Relaxed structures from a DFT study of Hacac adsorbed on Mo(110)

They can include metastable forms and reference structures, such as a clean host or a free molecule. Learned potentials proposed many of the starting structures, and made any amorphous part.

A slab (C5H8Mo64O2), relaxed in rev-vdW-DF2 with the first 32 atoms held:
79
Lattice="10.9074 0 0 -3.6358 10.2836 0 0 0 25" pbc="T T F"
Mo 0 0 6
Mo 2.727 0 6
Mo 5.454 0 6
Mo 8.181 0 6
Mo -0.909 2.571 6
Mo 1.818 2.571 6
Mo 4.545 2.571 6
Mo 7.272 2.571 6
Mo -1.818 5.142 6
Mo 0.909 5.142 6
Mo 3.636 5.142 6
Mo 6.363 5.142 6
Mo -2.727 7.713 6
Mo 0 7.713 6
Mo 2.727 7.713 6
Mo 5.454 7.713 6
Mo 0.909 1.285 8.226
Mo 3.636 1.285 8.226
Mo 6.363 1.285 8.226
Mo 9.089 1.285 8.226
Mo 0 3.856 8.226
Mo 2.727 3.856 8.226
Mo 5.454 3.856 8.226
Mo 8.181 3.856 8.226
Mo -0.909 6.427 8.226
Mo 1.818 6.427 8.226
Mo 4.545 6.427 8.226
Mo 7.272 6.427 8.226
Mo -1.818 8.998 8.226
Mo 0.909 8.998 8.226
Mo 3.636 8.998 8.226
Mo 6.363 8.998 8.226
Mo 9.995 2.557 10.448
Mo 2.726 0.001 10.456
Mo 5.452 0 10.457
Mo 8.18 0.001 10.47
Mo 1.807 2.574 10.463
Mo 4.529 2.58 10.46
Mo 7.278 2.572 10.458
Mo -1.798 5.127 10.466
Mo 0.911 5.127 10.483
Mo 6.36 5.147 10.458
Mo 3.618 5.158 10.478
Mo -2.719 7.704 10.456
Mo 0.015 7.698 10.468
Mo 2.742 7.719 10.453
Mo 5.453 7.712 10.462
Mo 7.265 10.279 10.464
Mo 0.901 1.266 12.594
Mo 3.632 1.276 12.594
Mo 6.365 1.287 12.61
Mo 9.086 1.271 12.604
Mo 5.494 3.838 12.564
Mo 8.18 3.84 12.585
Mo 4.549 6.442 12.645
Mo 7.276 6.418 12.556
Mo -1.819 9.023 12.57
Mo 0.919 9.036 12.588
Mo 3.636 9.03 12.591
Mo 6.368 8.994 12.603
Mo -0.008 3.823 12.661
Mo 2.794 3.829 12.72
Mo -0.899 6.432 12.673
Mo 1.833 6.48 12.696
H -1.71 6.776 14.517
C 0.311 5.72 14.618
O 2.756 4.159 14.738
C 2.838 5.541 14.739
H 5.039 5.989 14.663
O 0.215 4.281 14.821
C 1.628 6.294 14.906
H 1.17 3.982 15.008
C -0.871 6.424 15.23
C 4.112 6.093 15.317
H 1.668 7.236 15.456
H 4.014 7.144 15.616
H -0.577 7.339 15.761
H -1.403 5.734 15.901
H 4.408 5.479 16.185

A slab (C5H8Mo64O2), relaxed in rev-vdW-DF2 with the first 32 atoms held:
79
Lattice="10.9074 0 0 -3.6358 10.2836 0 0 0 25" pbc="T T F"
Mo 0 0 6
Mo 2.727 0 6
Mo 5.454 0 6
Mo 8.181 0 6
Mo -0.909 2.571 6
Mo 1.818 2.571 6
Mo 4.545 2.571 6
Mo 7.272 2.571 6
Mo -1.818 5.142 6
Mo 0.909 5.142 6
Mo 3.636 5.142 6
Mo 6.363 5.142 6
Mo -2.727 7.713 6
Mo 0 7.713 6
Mo 2.727 7.713 6
Mo 5.454 7.713 6
Mo 0.909 1.285 8.226
Mo 3.636 1.285 8.226
Mo 6.363 1.285 8.226
Mo 9.089 1.285 8.226
Mo 0 3.856 8.226
Mo 2.727 3.856 8.226
Mo 5.454 3.856 8.226
Mo 8.181 3.856 8.226
Mo -0.909 6.427 8.226
Mo 1.818 6.427 8.226
Mo 4.545 6.427 8.226
Mo 7.272 6.427 8.226
Mo -1.818 8.998 8.226
Mo 0.909 8.998 8.226
Mo 3.636 8.998 8.226
Mo 6.363 8.998 8.226
Mo 1.797 2.554 10.43
Mo 0.9 5.114 10.43
Mo 9.086 5.139 10.438
Mo -2.726 7.718 10.445
Mo 2.736 0.002 10.461
Mo 5.46 0.001 10.465
Mo 8.175 0.012 10.458
Mo 10.906 -0.001 10.469
Mo 4.522 2.585 10.483
Mo 7.26 2.572 10.451
Mo 9.989 2.567 10.467
Mo 3.627 5.144 10.506
Mo 6.357 5.137 10.455
Mo 0.01 7.712 10.456
Mo 2.742 7.714 10.5
Mo 5.452 7.728 10.464
Mo 0.921 1.304 12.59
Mo 3.637 1.29 12.6
Mo 6.362 1.275 12.607
Mo 9.066 1.282 12.596
Mo -0.023 3.84 12.573
Mo 5.55 3.856 12.639
Mo 8.171 3.874 12.603
Mo -0.907 6.438 12.588
Mo 7.31 6.469 12.569
Mo -1.813 9.009 12.606
Mo 0.865 9.042 12.618
Mo 6.404 9.037 12.584
Mo 2.718 3.904 12.71
Mo 1.685 6.413 12.679
Mo 4.649 6.462 12.652
Mo 3.588 8.983 12.676
O 3.737 7.474 14.277
O 4.843 4.93 14.486
C 3.481 4.381 14.713
C 2.526 6.886 14.691
C 2.441 5.431 14.766
H 1.563 5.112 15.338
H 5.339 5.173 15.302
H 1.681 8.75 15.387
H 4.231 2.585 15.648
C 1.797 7.706 15.729
C 3.519 3.399 15.858
H 0.799 7.295 15.929
H 2.526 2.95 16.002
H 2.375 7.722 16.673
H 3.81 3.896 16.806

A slab (C5H8Mo64O2), relaxed in rev-vdW-DF2 with the first 32 atoms held:
79
Lattice="10.9074 0 0 -3.6358 10.2836 0 0 0 25" pbc="T T F"
Mo 0 0 6
Mo 2.727 0 6
Mo 5.454 0 6
Mo 8.181 0 6
Mo -0.909 2.571 6
Mo 1.818 2.571 6
Mo 4.545 2.571 6
Mo 7.272 2.571 6
Mo -1.818 5.142 6
Mo 0.909 5.142 6
Mo 3.636 5.142 6
Mo 6.363 5.142 6
Mo -2.727 7.713 6
Mo 0 7.713 6
Mo 2.727 7.713 6
Mo 5.454 7.713 6
Mo 0.909 1.285 8.226
Mo 3.636 1.285 8.226
Mo 6.363 1.285 8.226
Mo 9.089 1.285 8.226
Mo 0 3.856 8.226
Mo 2.727 3.856 8.226
Mo 5.454 3.856 8.226
Mo 8.181 3.856 8.226
Mo -0.909 6.427 8.226
Mo 1.818 6.427 8.226
Mo 4.545 6.427 8.226
Mo 7.272 6.427 8.226
Mo -1.818 8.998 8.226
Mo 0.909 8.998 8.226
Mo 3.636 8.998 8.226
Mo 6.363 8.998 8.226
Mo 1.819 2.564 10.438
Mo 0.885 5.115 10.416
Mo 9.081 5.122 10.433
Mo -3.632 10.276 10.449
Mo 5.467 0.01 10.452
Mo 8.189 -0.001 10.465
Mo 4.547 2.573 10.455
Mo 7.274 2.574 10.465
Mo 9.996 2.558 10.465
Mo 6.36 5.149 10.462
Mo 3.623 5.155 10.461
Mo -2.711 7.699 10.48
Mo 0.011 7.704 10.51
Mo 2.714 7.729 10.495
Mo 5.452 7.718 10.46
Mo -0.895 10.268 10.471
Mo 0.939 1.275 12.592
Mo 3.663 1.341 12.584
Mo 6.393 1.317 12.577
Mo 9.095 1.287 12.602
Mo 0.008 3.836 12.571
Mo 2.729 3.873 12.588
Mo 5.464 3.861 12.61
Mo 8.181 3.873 12.586
Mo 4.603 6.414 12.608
Mo 7.259 6.441 12.607
Mo 3.642 8.971 12.624
Mo 6.368 8.994 12.598
Mo 1.853 6.344 12.695
Mo -0.873 6.398 12.677
Mo -1.84 9.085 12.659
Mo 0.914 9.103 12.707
O -0.559 8.774 14.292
O 2.127 8.575 14.549
C 1.941 7.11 14.73
C -0.696 7.417 14.68
C 0.543 6.653 14.764
H 0.432 5.717 15.321
H 1.861 9.106 15.338
H 3.922 6.848 15.55
H -2.676 7.682 15.496
C 2.876 6.608 15.801
C -1.713 7.232 15.782
H 2.793 5.516 15.896
H -1.876 6.163 15.977
H -1.365 7.712 16.716
H 2.638 7.062 16.785
